Relaxed structures from a DFT study of these cases:
- tricarbonyl(trimethylenemethane)ruthenium adsorbed on a full inhibitor layer of butanal (bound by butanal → C4H7O* + H*; 3.8 per nm²) on bare C54-TiSi2(001)
- the reaction [C4H7O]* + Ru(tmm)(CO)3 → [C4H7O]Ru(tmm)(CO)2* + CO (Ru(tmm)(CO)3 = tricarbonyl(trimethylenemethane)ruthenium) at a full inhibitor layer of butanal (bound by butanal → C4H7O* + H*; 3.8 per nm²) on bare C54-TiSi2(001)
- tricarbonyl(trimethylenemethane)ruthenium adsorbed on a full inhibitor layer of butanal (bound by butanal → C4H7O* + H*; 3.8 per nm²), less one molecule per cell, on bare C54-TiSi2(001)
- the reaction [C4H7O]* + Ru(tmm)(CO)3 → [C4H7O]Ru(tmm)(CO)2* + CO (Ru(tmm)(CO)3 = tricarbonyl(trimethylenemethane)ruthenium) at a full inhibitor layer of butanal (bound by butanal → C4H7O* + H*; 3.8 per nm²), less one molecule per cell, on bare C54-TiSi2(001)

They can include metastable forms and reference structures, such as a clean host or a free molecule. Learned potentials proposed many of the starting structures, and made any amorphous part.

A slab (C31H54O9RuSi64Ti32), relaxed in r2SCAN+rVV10 with the first 48 atoms held:
191
Lattice="12.5473 0 0 -1.763 12.492 0 0 0 27.5" pbc="T T F"
Si 4.962 0.254 6
Ti 2.242 0.781 6
Si 12.07 1.307 6
Si 9.447 1.816 6
Ti 6.727 2.342 6
Si 4.008 2.869 6
Si 1.384 3.377 6
Ti 11.212 3.904 6
Si 8.493 4.43 6
Si 5.869 4.939 6
Ti 3.15 5.465 6
Si 0.43 5.992 6
Si 10.354 6.5 6
Ti 7.634 7.027 6
Si 4.915 7.553 6
Si 2.292 8.062 6
Ti -0.428 8.588 6
Si 9.4 9.115 6
Si 6.776 9.623 6
Ti 4.057 10.15 6
Si 1.338 10.676 6
Si -1.286 11.184 6
Ti 8.542 11.711 6
Si 5.822 12.238 6
Ti 0 0 8.127
Si 9.828 0.527 8.127
Si 7.204 1.035 8.127
Ti 4.485 1.562 8.127
Si 1.765 2.088 8.127
Si 11.689 2.596 8.127
Ti 8.97 3.123 8.127
Si 6.25 3.65 8.127
Si 3.627 4.158 8.127
Ti 0.907 4.684 8.127
Si 10.735 5.211 8.127
Si 8.112 5.719 8.127
Ti 5.392 6.246 8.127
Si 2.673 6.773 8.127
Si 0.049 7.281 8.127
Ti 9.877 7.808 8.127
Si 7.158 8.334 8.127
Si 4.534 8.842 8.127
Ti 1.815 9.369 8.127
Si -0.905 9.896 8.127
Si 9.019 10.404 8.127
Ti 6.299 10.931 8.127
Si 3.58 11.457 8.127
Si 0.956 11.965 8.127
Si -0.012 3.686 10.244
Ti 7.173 4.683 10.216
Si 4.46 5.244 10.229
Si 1.832 5.765 10.241
Ti 6.252 0.002 10.322
Si 3.6 0.525 10.277
Si 0.892 1.052 10.296
Ti 10.79 1.571 10.295
Si 8.086 2.125 10.295
Si 5.387 2.6 10.302
Ti 2.694 3.134 10.263
Si 9.874 4.154 10.273
Ti 11.649 6.269 10.344
Si 8.938 6.757 10.29
Si 6.314 7.25 10.257
Ti 3.607 7.777 10.261
Si 0.904 8.35 10.28
Si 10.781 8.803 10.277
Ti 8.066 9.322 10.331
Si 5.387 9.904 10.287
Si 2.722 10.35 10.305
Ti -0.004 10.962 10.289
Si 9.866 11.469 10.253
Si 7.171 11.97 10.329
Si 2.249 4.561 12.232
Si 11.12 0.091 12.317
Si 3.076 1.686 12.348
Si 6.818 5.986 12.297
Si 3.365 9.1 12.325
Si 0.251 9.564 12.327
Si 5.898 1.4 12.395
Ti 0.619 2.535 12.392
Si 10.632 3.096 12.35
Si 7.422 3.355 12.356
Si -0.215 5.005 12.445
Ti 5.888 8.56 12.411
Ti 10.259 10.193 12.405
Si 7.681 10.756 12.394
Si 4.744 11.091 12.415
Ti 2.223 11.659 12.437
Si -0.31 12.439 12.393
Ti 8.576 0.898 12.534
Ti 4.884 4.013 12.473
Ti 9.371 5.408 12.488
Si 3.967 6.496 12.476
Ti 1.418 7.141 12.478
Si 11.326 7.718 12.483
Si 8.491 7.993 12.511
H 5.955 5.261 13.422
H 4.95 7.325 13.517
O 9.641 2.367 13.563
H 2.842 6.81 13.634
H 7.402 8.362 13.639
O 1.236 10.175 13.58
H 3.663 11.455 13.596
C 4.459 1.837 13.708
C 8.749 3.558 13.694
H 0.206 5.993 13.692
C 2.062 8.914 13.719
C 6.213 11.102 13.685
C 10.818 12.156 13.668
C 10.024 7.302 13.837
O 4.663 3.176 14.148
O 10.052 5.941 14.142
O 10.833 10.791 14.086
O 6.447 12.435 14.126
H 12.091 1.554 14.589
O 1.242 3.03 14.579
H 5.699 9.165 14.575
H 2.191 12.425 14.682
C 12.336 0.532 14.902
C 4.258 0.964 14.946
C 5.884 10.217 14.883
H 9.937 9.119 15.018
C 9.76 8.05 15.145
C 8.554 3.738 15.181
H 7.675 5.705 15.225
C 2.501 8.92 15.162
H 8.537 12.398 15.158
H 6.33 0.489 15.261
H 6.512 4.39 15.334
H 3.311 8.2 15.319
H 4.916 10.545 15.284
H 8.704 7.927 15.417
H 2.919 9.916 15.379
H 0.715 0.578 15.493
H 3.41 1.372 15.513
H 8.323 2.742 15.593
H 9.528 4.026 15.603
H 7.891 9.974 15.611
C 1.498 3.271 15.682
C 7.499 4.72 15.669
C 11.189 0.044 15.779
C 5.499 0.912 15.832
H 0.479 9.22 15.809
H -0.911 7.383 15.951
C 6.901 10.202 16.012
H 5.79 1.939 16.066
H 3.143 5.831 16.135
H 1.091 7.599 16.071
C 1.358 8.658 16.137
H 9.681 11.558 16.194
C 10.607 7.503 16.291
H 4.478 3.775 16.368
H 6.959 11.21 16.432
H 10.625 2.014 16.488
H 10.255 6.503 16.55
H 6.499 8.179 16.684
C 10.873 1.03 16.894
H 3.32 11.555 16.885
C 5.289 0.113 17.109
C 6.507 9.197 17.085
C 7.517 4.834 17.188
C 2.796 5.685 17.152
H 10.961 9.402 17.284
C 4.121 3.69 17.387
H 10.018 0.695 17.486
Ru 1.878 3.671 17.489
H 8.483 5.201 17.544
H 6.743 5.516 17.546
C 10.545 8.415 17.507
H 5.505 9.409 17.469
H 11.717 1.149 17.576
H 2.222 6.49 17.588
C 1.706 9.046 17.568
H 6.176 0.145 17.745
H 4.443 0.49 17.69
H 7.342 3.86 17.656
H 1.764 10.131 17.673
H 9.511 8.559 17.833
C 0.102 4.257 17.926
H 2.675 8.638 17.871
H 7.197 9.217 17.93
H 4.591 2.935 18.007
C 3.531 4.823 18.021
C 1.744 1.885 18.168
O 11.603 4.627 18.2
H 11.099 7.996 18.349
H 0.954 8.69 18.275
O 1.722 0.816 18.578
C 2.904 4.56 19.28
H 2.337 5.351 19.756
H 3.348 3.826 19.94

A slab (C31H54O9RuSi64Ti32), relaxed in r2SCAN+rVV10 with the first 48 atoms held:
191
Lattice="12.5473 0 0 -1.763 12.492 0 0 0 27.5" pbc="T T F"
Si 4.962 0.254 6
Ti 2.242 0.781 6
Si 12.07 1.307 6
Si 9.447 1.816 6
Ti 6.727 2.342 6
Si 4.008 2.869 6
Si 1.384 3.377 6
Ti 11.212 3.904 6
Si 8.493 4.43 6
Si 5.869 4.939 6
Ti 3.15 5.465 6
Si 0.43 5.992 6
Si 10.354 6.5 6
Ti 7.634 7.027 6
Si 4.915 7.553 6
Si 2.292 8.062 6
Ti -0.428 8.588 6
Si 9.4 9.115 6
Si 6.776 9.623 6
Ti 4.057 10.15 6
Si 1.338 10.676 6
Si -1.286 11.184 6
Ti 8.542 11.711 6
Si 5.822 12.238 6
Ti 0 0 8.127
Si 9.828 0.527 8.127
Si 7.204 1.035 8.127
Ti 4.485 1.562 8.127
Si 1.765 2.088 8.127
Si 11.689 2.596 8.127
Ti 8.97 3.123 8.127
Si 6.25 3.65 8.127
Si 3.627 4.158 8.127
Ti 0.907 4.684 8.127
Si 10.735 5.211 8.127
Si 8.112 5.719 8.127
Ti 5.392 6.246 8.127
Si 2.673 6.773 8.127
Si 0.049 7.281 8.127
Ti 9.877 7.808 8.127
Si 7.158 8.334 8.127
Si 4.534 8.842 8.127
Ti 1.815 9.369 8.127
Si -0.905 9.896 8.127
Si 9.019 10.404 8.127
Ti 6.299 10.931 8.127
Si 3.58 11.457 8.127
Si 0.956 11.965 8.127
Ti 2.702 3.137 10.239
Si -0.018 3.685 10.228
Ti 7.17 4.689 10.215
Si 4.452 5.232 10.224
Ti 6.244 0.003 10.325
Si 3.584 0.574 10.318
Si 0.905 1.045 10.263
Ti 10.785 1.583 10.276
Si 8.078 2.132 10.288
Si 5.39 2.61 10.293
Si 9.862 4.167 10.264
Si 1.869 5.702 10.319
Ti 11.654 6.265 10.344
Si 8.937 6.762 10.286
Si 6.303 7.249 10.262
Ti 3.596 7.765 10.27
Si 0.907 8.342 10.28
Si 10.778 8.812 10.278
Ti 8.067 9.334 10.343
Si 5.39 9.907 10.295
Si 2.718 10.358 10.31
Ti 0.005 10.955 10.278
Si 9.872 11.478 10.267
Si 7.169 11.974 10.328
Si 11.126 0.165 12.313
Ti 0.507 2.436 12.331
Si 10.584 3.107 12.339
Si 7.418 3.356 12.348
Si 6.814 5.988 12.298
Si 3.361 9.103 12.329
Si 0.262 9.57 12.329
Si -0.278 12.446 12.349
Si 5.877 1.403 12.38
Si 2.984 1.826 12.429
Si 2.215 4.364 12.375
Si -0.205 4.966 12.444
Ti 5.881 8.554 12.413
Ti 10.276 10.203 12.431
Si 7.703 10.787 12.405
Si 4.748 11.09 12.434
Ti 2.231 11.677 12.446
Ti 8.556 0.899 12.523
Ti 4.889 4 12.485
Ti 9.37 5.418 12.484
Si 3.932 6.464 12.479
Ti 1.397 7.143 12.483
Si 11.322 7.73 12.469
Si 8.471 7.992 12.51
H 5.956 5.27 13.429
H 4.915 7.313 13.506
O 9.615 2.373 13.558
H 2.816 6.78 13.631
H 7.389 8.361 13.645
O 1.234 10.182 13.591
H 3.669 11.471 13.611
C -1.728 12.328 13.626
C 4.459 1.869 13.709
C 8.736 3.573 13.692
H 0.211 6.001 13.653
C 2.057 8.917 13.726
C 6.233 11.134 13.694
C 10.001 7.333 13.809
O 10.032 5.974 14.137
O 10.7 10.983 14.093
O 6.454 12.474 14.129
O 4.752 3.187 14.171
H -0.035 1.861 14.465
H 5.811 9.203 14.645
H 2.144 12.469 14.689
C 0.048 0.804 14.809
C 4.244 0.999 14.949
H 9.929 9.179 14.947
C 5.953 10.269 14.92
C 9.775 8.109 15.106
H 6.309 0.483 15.245
H 10.498 0.579 15.238
C 8.562 3.766 15.179
H 7.705 5.744 15.183
C 2.541 8.934 15.156
H 1.01 0.738 15.336
H 3.377 8.239 15.279
H 2.941 9.942 15.349
H 4.984 10.575 15.335
H 6.535 4.453 15.438
H 8.731 7.981 15.42
H 3.407 1.435 15.515
H 8.317 2.779 15.601
H 9.552 4.03 15.577
O 0.647 4.063 15.638
H 7.99 10.125 15.598
C 7.549 4.784 15.684
C 11.447 0.554 15.785
C 5.492 0.925 15.822
H 0.518 9.105 15.826
H -0.852 7.508 15.86
H 5.806 1.948 16.046
H 3.793 5.892 15.997
C 7.004 10.351 16.015
H 1.275 7.567 16.221
C 10.677 7.617 16.235
C 1.445 8.648 16.181
H 9.797 12.028 16.166
H 4.309 3.548 16.358
H 7.049 11.386 16.364
H 10.358 6.617 16.537
H 11.228 2.563 16.572
C 1.275 4.256 16.576
H 6.677 8.367 16.841
C 11.414 1.55 16.933
H 3.336 11.578 16.899
C 5.283 0.141 17.107
C 3.761 6.036 17.072
H 10.996 9.564 17.137
C 7.682 4.974 17.19
C 6.671 9.413 17.167
C 4.266 3.715 17.428
H 3.705 7.06 17.421
C 10.631 8.572 17.418
H -0.187 1.556 17.481
H 8.69 5.305 17.453
H 10.623 1.3 17.643
H 6.976 5.718 17.563
C 1.764 9.199 17.565
H 5.674 9.627 17.565
H 1.749 10.29 17.555
H 4.425 0.514 17.675
H 7.489 4.039 17.724
H 6.163 0.2 17.751
H 9.606 8.689 17.78
C 4.37 5.053 17.911
H 2.755 8.891 17.911
H 7.383 9.511 17.987
H 4.607 2.907 18.064
Ru 2.341 4.636 18.112
H 11.235 8.211 18.251
H 1.036 8.867 18.305
C 1.125 5.88 18.908
C 1.802 3.136 19.165
C 4.146 5.219 19.313
O 0.407 6.602 19.431
H 4.093 6.222 19.719
O 1.525 2.214 19.785
H 4.491 4.448 19.99

A slab (C24H48O6Si64Ti32), relaxed in r2SCAN+rVV10 with the first 48 atoms held:
174
Lattice="12.5473 0 0 -1.763 12.492 0 0 0 25" pbc="T T F"
Si 4.962 0.254 6
Ti 2.242 0.781 6
Si 12.07 1.307 6
Si 9.447 1.816 6
Ti 6.727 2.342 6
Si 4.008 2.869 6
Si 1.384 3.377 6
Ti 11.212 3.904 6
Si 8.493 4.43 6
Si 5.869 4.939 6
Ti 3.15 5.465 6
Si 0.43 5.992 6
Si 10.354 6.5 6
Ti 7.634 7.027 6
Si 4.915 7.553 6
Si 2.292 8.062 6
Ti -0.428 8.588 6
Si 9.4 9.115 6
Si 6.776 9.623 6
Ti 4.057 10.15 6
Si 1.338 10.676 6
Si -1.286 11.184 6
Ti 8.542 11.711 6
Si 5.822 12.238 6
Ti 0 0 8.127
Si 9.828 0.527 8.127
Si 7.204 1.035 8.127
Ti 4.485 1.562 8.127
Si 1.765 2.088 8.127
Si 11.689 2.596 8.127
Ti 8.97 3.123 8.127
Si 6.25 3.65 8.127
Si 3.627 4.158 8.127
Ti 0.907 4.684 8.127
Si 10.735 5.211 8.127
Si 8.112 5.719 8.127
Ti 5.392 6.246 8.127
Si 2.673 6.773 8.127
Si 0.049 7.281 8.127
Ti 9.877 7.808 8.127
Si 7.158 8.334 8.127
Si 4.534 8.842 8.127
Ti 1.815 9.369 8.127
Si -0.905 9.896 8.127
Si 9.019 10.404 8.127
Ti 6.299 10.931 8.127
Si 3.58 11.457 8.127
Si 0.956 11.965 8.127
Ti 2.702 3.138 10.23
Si -0.02 3.684 10.227
Ti 7.167 4.684 10.207
Si 4.453 5.223 10.225
Ti 6.244 -0.001 10.331
Si 3.588 0.573 10.32
Si 0.906 1.044 10.259
Ti 10.784 1.587 10.274
Si 8.077 2.133 10.287
Si 5.392 2.604 10.294
Si 9.858 4.173 10.266
Si 1.877 5.701 10.318
Ti 11.658 6.262 10.342
Si 8.944 6.753 10.282
Si 6.3 7.244 10.255
Ti 3.6 7.763 10.264
Si 0.909 8.344 10.281
Si 10.769 8.818 10.282
Si 5.389 9.914 10.298
Si 2.716 10.361 10.307
Ti 0.007 10.953 10.283
Si 9.875 11.483 10.274
Si 7.169 11.976 10.332
Ti 8.067 9.337 10.357
Si 11.128 0.185 12.319
Ti 0.508 2.427 12.321
Si 10.587 3.118 12.337
Si 7.417 3.357 12.343
Si 6.804 5.973 12.283
Si 3.348 9.104 12.317
Si 0.276 9.575 12.345
Si -0.268 12.448 12.343
Si 5.879 1.393 12.388
Si 2.992 1.846 12.407
Si 2.212 4.351 12.38
Si 11.315 7.742 12.434
Ti 5.866 8.543 12.404
Ti 10.283 10.213 12.44
Si 7.697 10.806 12.422
Ti 8.556 0.911 12.526
Ti 4.876 3.98 12.499
Si -0.204 4.961 12.455
Ti 9.375 5.428 12.501
Si 3.928 6.455 12.462
Ti 1.389 7.139 12.479
Si 8.405 7.949 12.488
Si 4.744 11.086 12.456
Ti 2.23 11.671 12.459
H 5.945 5.275 13.42
H 4.908 7.299 13.49
O 9.611 2.397 13.559
H 2.812 6.755 13.605
H 7.341 8.342 13.645
O 1.24 10.155 13.638
H 3.661 11.476 13.632
C -1.722 12.367 13.624
C 4.473 1.884 13.705
C 8.729 3.594 13.692
H 0.202 5.983 13.671
C 9.93 7.41 13.737
C 2.063 8.889 13.733
C 6.229 11.168 13.718
O 8.185 0.025 14.137
O 9.988 6.057 14.15
O 10.677 11.031 14.101
O 4.805 3.181 14.192
H 0.157 1.914 14.444
H 3.784 0.007 14.622
H 5.883 9.248 14.704
H 9.488 9.29 14.736
C 0.12 0.853 14.795
C 4.139 1.015 14.918
C 9.741 8.256 14.991
C 5.982 10.321 14.962
H 7.621 5.741 15.124
H 3.513 8.146 15.1
C 2.667 8.842 15.119
H 10.557 0.824 15.215
C 8.534 3.788 15.177
H 1.067 0.703 15.33
H -0.761 8.718 15.331
H 3.093 9.834 15.333
H 6.159 0.445 15.383
H 3.277 1.476 15.419
H 6.49 4.421 15.41
H 5.008 10.604 15.38
H 8.874 7.848 15.527
H 8.294 2.8 15.6
H 9.51 4.071 15.593
H 8.033 10.318 15.618
C 7.49 4.791 15.652
C 11.498 0.755 15.768
C 5.294 0.872 15.9
C 10.967 8.255 15.887
H 1.249 7.517 16.043
C 7.04 10.471 16.047
H 11.261 7.222 16.093
H 5.59 1.874 16.221
H 9.76 12.253 16.221
C 1.748 8.463 16.273
H 11.529 2.831 16.385
H 0.966 9.219 16.37
H 7.018 11.506 16.399
C 11.559 1.836 16.837
H 2.817 11.517 16.789
H 6.861 8.47 16.867
H 10.435 10.05 16.972
C 4.913 0.019 17.102
C 7.607 5.035 17.151
C 10.719 9.015 17.181
C 6.797 9.51 17.201
H -0.068 1.764 17.423
H 8.578 5.474 17.398
H 10.716 1.76 17.525
H 6.83 5.715 17.505
H 3.292 7.576 17.514
C 2.52 8.348 17.581
H 5.802 9.656 17.63
H 4.096 0.473 17.669
H 7.513 4.101 17.711
H 9.912 8.555 17.757
H -0.937 9.032 17.812
H 3.018 9.29 17.829
H 3.995 12.381 17.781
H 7.529 9.648 17.999
H 1.862 8.092 18.413

A slab (C31H54O9RuSi64Ti32), relaxed in r2SCAN+rVV10 with the first 48 atoms held:
191
Lattice="12.5473 0 0 -1.763 12.492 0 0 0 27.5" pbc="T T F"
Si 4.962 0.254 6
Ti 2.242 0.781 6
Si 12.07 1.307 6
Si 9.447 1.816 6
Ti 6.727 2.342 6
Si 4.008 2.869 6
Si 1.384 3.377 6
Ti 11.212 3.904 6
Si 8.493 4.43 6
Si 5.869 4.939 6
Ti 3.15 5.465 6
Si 0.43 5.992 6
Si 10.354 6.5 6
Ti 7.634 7.027 6
Si 4.915 7.553 6
Si 2.292 8.062 6
Ti -0.428 8.588 6
Si 9.4 9.115 6
Si 6.776 9.623 6
Ti 4.057 10.15 6
Si 1.338 10.676 6
Si -1.286 11.184 6
Ti 8.542 11.711 6
Si 5.822 12.238 6
Ti 0 0 8.127
Si 9.828 0.527 8.127
Si 7.204 1.035 8.127
Ti 4.485 1.562 8.127
Si 1.765 2.088 8.127
Si 11.689 2.596 8.127
Ti 8.97 3.123 8.127
Si 6.25 3.65 8.127
Si 3.627 4.158 8.127
Ti 0.907 4.684 8.127
Si 10.735 5.211 8.127
Si 8.112 5.719 8.127
Ti 5.392 6.246 8.127
Si 2.673 6.773 8.127
Si 0.049 7.281 8.127
Ti 9.877 7.808 8.127
Si 7.158 8.334 8.127
Si 4.534 8.842 8.127
Ti 1.815 9.369 8.127
Si -0.905 9.896 8.127
Si 9.019 10.404 8.127
Ti 6.299 10.931 8.127
Si 3.58 11.457 8.127
Si 0.956 11.965 8.127
Ti 2.7 3.139 10.235
Si -0.019 3.685 10.228
Ti 7.167 4.685 10.208
Si 4.451 5.227 10.228
Ti 6.246 0.001 10.324
Si 3.587 0.573 10.316
Si 0.906 1.042 10.26
Ti 10.785 1.586 10.276
Si 8.078 2.135 10.287
Si 5.389 2.61 10.291
Si 9.861 4.171 10.264
Si 1.871 5.705 10.323
Ti 11.657 6.263 10.345
Si 8.943 6.755 10.28
Si 6.299 7.247 10.255
Ti 3.597 7.764 10.27
Si 0.908 8.345 10.285
Si 10.772 8.816 10.282
Si 5.391 9.908 10.295
Si 2.717 10.361 10.309
Ti 0.005 10.956 10.278
Si 9.874 11.478 10.27
Si 7.171 11.974 10.329
Ti 8.068 9.334 10.352
Si 11.132 0.175 12.314
Ti 0.507 2.431 12.322
Si 10.586 3.117 12.34
Si 7.42 3.361 12.348
Si 6.801 5.976 12.283
Si 3.351 9.103 12.325
Si 0.267 9.583 12.333
Si -0.272 12.443 12.347
Si 5.884 1.403 12.372
Si 2.983 1.83 12.41
Si 2.213 4.36 12.38
Si 11.317 7.742 12.441
Ti 5.866 8.546 12.41
Ti 10.279 10.208 12.437
Si 7.703 10.799 12.412
Si 4.757 11.084 12.44
Ti 8.56 0.907 12.519
Ti 4.883 3.987 12.495
Si -0.204 4.966 12.461
Ti 9.374 5.427 12.491
Si 3.927 6.46 12.483
Ti 1.393 7.15 12.497
Si 8.408 7.95 12.488
Ti 2.24 11.683 12.451
H 5.947 5.269 13.425
H 4.908 7.308 13.509
O 9.614 2.387 13.561
H 2.814 6.777 13.631
H 7.349 8.346 13.645
O 1.238 10.181 13.608
H 3.678 11.459 13.61
C -1.72 12.336 13.625
C 4.461 1.856 13.688
C 8.738 3.587 13.692
H 0.203 5.98 13.681
C 9.931 7.395 13.74
C 2.061 8.919 13.748
C 6.24 11.156 13.706
O 8.208 0.01 14.129
O 9.997 6.039 14.14
O 10.691 10.998 14.103
O 4.763 3.164 14.181
H 0.062 1.879 14.448
H 2.195 12.405 14.599
H 5.848 9.239 14.684
C 0.075 0.819 14.801
H 9.509 9.262 14.771
C 4.218 0.949 14.895
C 5.977 10.308 14.945
H 7.58 5.718 15.048
C 9.728 8.217 15.008
C 2.642 8.967 15.146
H 10.509 0.681 15.179
C 8.567 3.802 15.177
H 3.421 8.204 15.233
H 6.286 0.532 15.303
H 1.022 0.705 15.346
H 3.143 9.939 15.266
H 3.328 1.302 15.43
H -0.766 8.578 15.364
H 5.011 10.614 15.363
H 2.897 3.25 15.522
H 6.529 4.393 15.534
H 8.842 7.817 15.518
H 8.343 2.82 15.621
H 9.552 4.096 15.566
H 8.023 10.25 15.612
C 7.533 4.812 15.659
C 11.44 0.652 15.752
C 5.412 0.916 15.838
H 4.099 5.257 15.858
C 10.939 8.162 15.92
C 7.032 10.426 16.035
H 5.649 1.946 16.11
H 11.185 7.118 16.136
H 0.855 9.582 16.15
H 1.196 3.006 16.211
C 2.103 3.592 16.171
H 1.13 7.852 16.162
H 9.743 12.144 16.189
C 1.628 8.818 16.274
H 11.346 2.712 16.419
C 2.027 4.996 16.422
H 7.033 11.459 16.393
C 3.306 5.632 16.497
C 11.41 1.707 16.847
H 3.365 6.671 16.783
H 6.79 8.425 16.842
H 3.177 11.537 16.798
H 10.525 9.998 16.986
C 5.139 0.082 17.076
C 7.779 5.188 17.115
H 8.735 5.71 17.216
C 10.723 8.945 17.205
C 6.754 9.465 17.182
C 1.06 5.385 17.399
H 10.542 1.573 17.496
H 12.302 1.659 17.477
H 0.13 4.832 17.453
H 6.993 5.843 17.499
H 4.266 0.449 17.623
H 5.761 9.639 17.606
H 1.024 6.413 17.734
C 2.235 8.949 17.666
H 5.989 0.09 17.76
H 7.812 4.302 17.753
H 3.083 8.277 17.818
H 9.873 8.551 17.767
H -0.947 8.899 17.854
H 2.597 9.96 17.856
H 7.483 9.578 17.986
Ru 2.823 4.259 18.201
C 4.529 3.406 18.328
O 5.571 2.947 18.446
H 1.497 8.723 18.439
C 1.861 2.974 19.241
C 3.172 5.502 19.61
O 1.269 2.2 19.842
O 3.355 6.284 20.424

A slab (C31H54O9RuSi64Ti32), relaxed in r2SCAN+rVV10 with the first 48 atoms held:
191
Lattice="12.5473 0 0 -1.763 12.492 0 0 0 27.5" pbc="T T F"
Si 4.962 0.254 6
Ti 2.242 0.781 6
Si 12.07 1.307 6
Si 9.447 1.816 6
Ti 6.727 2.342 6
Si 4.008 2.869 6
Si 1.384 3.377 6
Ti 11.212 3.904 6
Si 8.493 4.43 6
Si 5.869 4.939 6
Ti 3.15 5.465 6
Si 0.43 5.992 6
Si 10.354 6.5 6
Ti 7.634 7.027 6
Si 4.915 7.553 6
Si 2.292 8.062 6
Ti -0.428 8.588 6
Si 9.4 9.115 6
Si 6.776 9.623 6
Ti 4.057 10.15 6
Si 1.338 10.676 6
Si -1.286 11.184 6
Ti 8.542 11.711 6
Si 5.822 12.238 6
Ti 0 0 8.127
Si 9.828 0.527 8.127
Si 7.204 1.035 8.127
Ti 4.485 1.562 8.127
Si 1.765 2.088 8.127
Si 11.689 2.596 8.127
Ti 8.97 3.123 8.127
Si 6.25 3.65 8.127
Si 3.627 4.158 8.127
Ti 0.907 4.684 8.127
Si 10.735 5.211 8.127
Si 8.112 5.719 8.127
Ti 5.392 6.246 8.127
Si 2.673 6.773 8.127
Si 0.049 7.281 8.127
Ti 9.877 7.808 8.127
Si 7.158 8.334 8.127
Si 4.534 8.842 8.127
Ti 1.815 9.369 8.127
Si -0.905 9.896 8.127
Si 9.019 10.404 8.127
Ti 6.299 10.931 8.127
Si 3.58 11.457 8.127
Si 0.956 11.965 8.127
Si -0.008 3.659 10.24
Ti 7.174 4.681 10.213
Si 4.449 5.24 10.223
Si 9.863 11.473 10.248
Si 3.579 0.563 10.293
Si 0.904 1.069 10.299
Ti 10.785 1.568 10.296
Si 8.091 2.119 10.292
Si 5.397 2.598 10.292
Ti 2.709 3.154 10.286
Si 9.872 4.157 10.261
Si 1.857 5.718 10.292
Ti 11.644 6.282 10.309
Si 8.933 6.757 10.284
Si 6.295 7.252 10.262
Ti 3.585 7.777 10.267
Si 0.892 8.352 10.261
Si 10.764 8.82 10.276
Ti 8.059 9.318 10.331
Si 5.378 9.899 10.28
Si 2.714 10.353 10.316
Ti -0.006 10.978 10.3
Si 7.173 11.965 10.34
Ti 4.488 12.49 10.303
Si 11.133 0.072 12.326
Si 10.631 3.103 12.336
Si 6.825 5.981 12.291
Si 0.272 9.555 12.329
Si 5.928 1.388 12.365
Si 3.079 1.771 12.378
Si 7.451 3.35 12.35
Si 2.291 4.451 12.431
Si -0.255 5.031 12.351
Ti 1.381 7.138 12.446
Si 11.313 7.73 12.444
Ti 5.864 8.576 12.415
Si 3.344 9.096 12.355
Ti 10.28 10.216 12.403
Si 7.686 10.735 12.395
Si 4.731 11.082 12.387
Ti 2.225 11.687 12.437
Si -0.309 12.482 12.421
Ti 8.596 0.908 12.544
Ti 0.626 2.57 12.508
Ti 4.938 4.002 12.46
Ti 9.393 5.414 12.492
Si 3.93 6.475 12.459
Si 8.417 7.96 12.494
H 5.962 5.298 13.427
H 4.941 7.295 13.453
O 9.668 2.365 13.566
H 0.201 5.992 13.609
H 2.832 6.832 13.592
H 7.353 8.358 13.637
O 1.235 10.216 13.567
H 3.665 11.454 13.572
C 4.51 1.828 13.697
C 8.767 3.55 13.699
C 2.002 8.926 13.696
C 6.189 11.045 13.669
C -1.681 12.074 13.709
C 9.936 7.396 13.763
O 4.804 3.149 14.125
O 9.994 6.03 14.142
O 10.97 10.709 14.072
O 6.444 12.378 14.091
O 0.598 3.007 14.52
C 1.649 3.645 14.58
H 5.685 9.093 14.556
H 2.218 12.415 14.647
H 11.929 1.373 14.712
H 9.582 9.25 14.846
C 4.318 0.94 14.928
C 5.801 10.16 14.856
C 12.254 0.368 14.968
C 9.7 8.186 15.053
H 6.391 0.435 15.156
C 8.574 3.743 15.184
H 7.61 5.673 15.159
C 2.225 8.637 15.181
H 4.791 10.447 15.182
H 8.484 12.138 15.155
H 6.512 4.318 15.385
H 1.8 7.664 15.447
H 3.299 8.538 15.378
H 3.486 1.352 15.514
H 8.752 7.831 15.478
H 0.612 0.47 15.583
H 8.365 2.747 15.607
H 9.544 4.052 15.599
H -0.773 8.161 15.585
C 7.496 4.707 15.66
H 7.753 9.966 15.716
C 5.592 0.86 15.766
O 4.574 6.407 15.795
C 9.374 12.227 15.784
H -0.377 5.148 15.915
C 3.66 5.701 15.857
H 0.571 9.814 15.928
H 2.09 10.66 15.912
H 5.897 1.886 15.982
C 6.739 10.191 16.049
C 10.81 7.961 16.068
C 1.639 9.689 16.121
H 9.657 11.219 16.083
Ru 2.351 4.434 16.346
H 10.81 6.906 16.339
H 6.756 11.213 16.436
C 0.408 5.518 16.566
H 0.498 6.593 16.634
H 10.47 1.574 16.724
H 6.332 8.184 16.766
H -0.004 2.899 16.89
H 3.691 11.488 16.885
C 10.802 0.572 17.01
C 5.464 0.073 17.063
C 3.76 3.394 17.063
C 6.314 9.213 17.134
H 10.821 9.874 17.098
C 7.568 4.911 17.167
C 10.657 8.817 17.316
C 0.763 3.328 17.521
H 8.522 5.36 17.455
H 6.765 5.565 17.513
H 5.296 9.421 17.474
H 10.003 0.113 17.596
H 4.552 0.327 17.607
C 1.869 9.317 17.578
H 6.307 0.286 17.723
H 11.67 0.682 17.665
O 4.575 2.913 17.715
H 7.472 3.96 17.698
C 0.801 4.738 17.699
H 9.655 8.712 17.741
H 1.342 8.394 17.834
H 2.93 9.156 17.787
H 6.973 9.274 18.002
H -1.173 8.521 18.085
H 1.509 10.099 18.249
H 1.157 2.692 18.305
C 1.95 5.238 18.39
H 2.101 6.308 18.457
H 2.377 4.647 19.191
